Relaxed surfaces of BaO (P63/mmc)

Miller indices refer to the conventional cell with roughly a = 3.8 Å, c = 6.7 Å. A slab's termination, or an adsorbate's site, needn't be the most stable one. Unless it was free, the lattice is the bulk crystal's, which may come from another functional.

A (10-10) slab (10 Ba and 10 O atoms), relaxed in r2SCAN with the first 10 atoms held:
20
Lattice="3.8113 0 0 0 6.7269 0 0 0 32.3034" pbc="T T F"
O 0 1.682 12.301
O 1.906 5.045 13.401
Ba 0 0 14.501
Ba 0 3.363 14.501
O 1.906 1.682 15.602
O 0 5.045 16.702
Ba 1.906 0 17.802
Ba 1.906 3.363 17.802
O 0 1.682 18.902
O 1.906 5.045 20.002
Ba 0 3.328 8.264
O 1.906 2.1 9.073
O 0 4.931 10.09
Ba 1.906 0.01 10.794
Ba 1.906 3.354 11.482
Ba 0 6.718 20.821
Ba 0 3.373 21.509
O 1.906 1.568 22.213
O 0 5.463 23.23
Ba 1.906 6.691 24.039

A (10-10) slab (10 Ba and 10 O atoms), relaxed in r2SCAN with the first 10 atoms held:
20
Lattice="3.8113 0 0 0 6.7269 0 0 0 31.2031" pbc="T T F"
Ba 0 0 12.301
Ba 0 3.363 12.301
O 1.906 1.682 13.401
O 0 5.045 14.501
Ba 1.906 0 15.602
Ba 1.906 3.363 15.602
O 0 1.682 16.702
O 1.906 5.045 17.802
Ba 0 0 18.902
Ba 0 3.363 18.902
O 0 5.045 8.45
Ba 1.906 3.427 9.062
Ba 1.906 6.663 9.062
O 0 1.682 10.08
O 1.906 5.045 11.243
O 1.906 1.682 19.96
O 0 5.045 21.124
Ba 1.906 0.064 22.141
Ba 1.906 3.3 22.141
O 0 1.682 22.753

A (10-11) slab (20 Ba and 20 O atoms), relaxed in r2SCAN with the first 18 atoms held:
40
Lattice="7.6226 0 0 1.9056 7.493 0 0 0 30.6159" pbc="T T F"
Ba 1.906 1.566 12.345
Ba 5.717 1.566 12.345
O 1.906 7.064 12.592
O 5.717 7.064 12.592
Ba 1.906 4.585 13.826
Ba 5.717 4.585 13.826
O 1.906 2.106 15.061
O 5.717 2.106 15.061
Ba 3.811 0.112 15.308
Ba 7.623 0.112 15.308
O 3.811 5.61 15.555
O 7.623 5.61 15.555
Ba 3.811 3.131 16.79
Ba 7.623 3.131 16.79
O 3.811 0.652 18.024
O 7.623 0.652 18.024
Ba 3.811 6.151 18.271
Ba 7.623 6.151 18.271
Ba 1.987 7.445 8.158
O 1.835 5.306 9.222
Ba 3.986 2.714 9.299
O 1.757 1.084 9.55
O 5.946 1.11 9.548
O 5.655 4.622 9.503
Ba 7.771 3.227 9.571
Ba 3.809 5.891 10.836
Ba 7.411 6.193 10.781
O 3.77 3.409 12.005
O 7.649 3.58 12.147
O 5.69 4.136 18.469
O 1.947 4.307 18.611
Ba 5.928 1.523 19.835
Ba 1.907 1.826 19.78
Ba 5.568 4.49 21.045
O 7.684 3.094 21.113
O 3.96 6.632 21.066
O 7.394 6.606 21.068
Ba 1.731 5.003 21.317
O 3.882 2.411 21.393
Ba 3.73 0.271 22.458

A (11-24) slab (18 Ba and 18 O atoms), relaxed in r2SCAN with the first 12 atoms held:
36
Lattice="6.6013 0 0 0 10.1663 0 0 0 25.8874" pbc="T T F"
O 1.1 1.909 11.683
Ba 0 4.451 11.683
O 5.501 6.993 11.683
Ba 0 9.534 11.683
O 4.401 0.481 12.944
Ba 3.301 3.022 12.944
O 2.2 5.564 12.944
Ba 3.301 8.105 12.944
Ba 0 1.593 14.205
O 5.501 4.135 14.205
Ba 0 6.677 14.205
O 1.1 9.218 14.205
Ba 3.214 3.863 8.032
Ba 3.388 8.947 8.032
O 2.383 1.499 8.194
O 4.218 6.582 8.194
Ba 0.124 2.009 9.087
Ba 6.478 7.092 9.087
O 1.181 4.71 9.234
O 5.421 9.794 9.234
O 4.406 3.439 10.36
O 2.195 8.523 10.36
Ba 3.373 0.905 10.503
Ba 3.229 5.989 10.503
Ba 3.373 0.056 15.384
Ba 3.229 5.139 15.384
O 2.195 2.605 15.527
O 4.406 7.688 15.527
O 5.421 1.334 16.653
O 1.181 6.417 16.653
Ba 6.478 4.036 16.801
Ba 0.124 9.119 16.801
O 4.218 4.546 17.693
O 2.383 9.629 17.693
Ba 3.388 2.181 17.856
Ba 3.214 7.264 17.856

A (10-12) slab (14 Ba and 14 O atoms), relaxed in r2SCAN with the first 12 atoms held:
28
Lattice="3.8113 0 0 0 9.4249 0 0 0 30.7201" pbc="T T F"
O 1.906 5.231 12.612
Ba 1.906 2.489 13.004
Ba 0 7.202 13.004
O 1.906 9.173 13.397
O 0 2.919 14.967
Ba 0 0.178 15.36
Ba 1.906 4.89 15.36
O 0 6.861 15.753
O 1.906 0.607 17.323
Ba 0 2.578 17.716
Ba 1.906 7.291 17.716
O 1.906 4.549 18.108
Ba 0 2.283 8.115
O 1.906 0.686 8.176
Ba 1.906 7.109 8.353
O 1.906 4.619 8.766
O 0 7.451 10.003
Ba 1.906 0.157 10.629
Ba 0 4.706 10.58
O 0 2.013 10.988
O 0 7.767 19.732
Ba 1.906 0.198 20.091
Ba 0 5.074 20.14
O 0 2.329 20.717
O 1.906 5.161 21.954
Ba 1.906 2.671 22.367
O 1.906 9.094 22.544
Ba 0 7.496 22.605
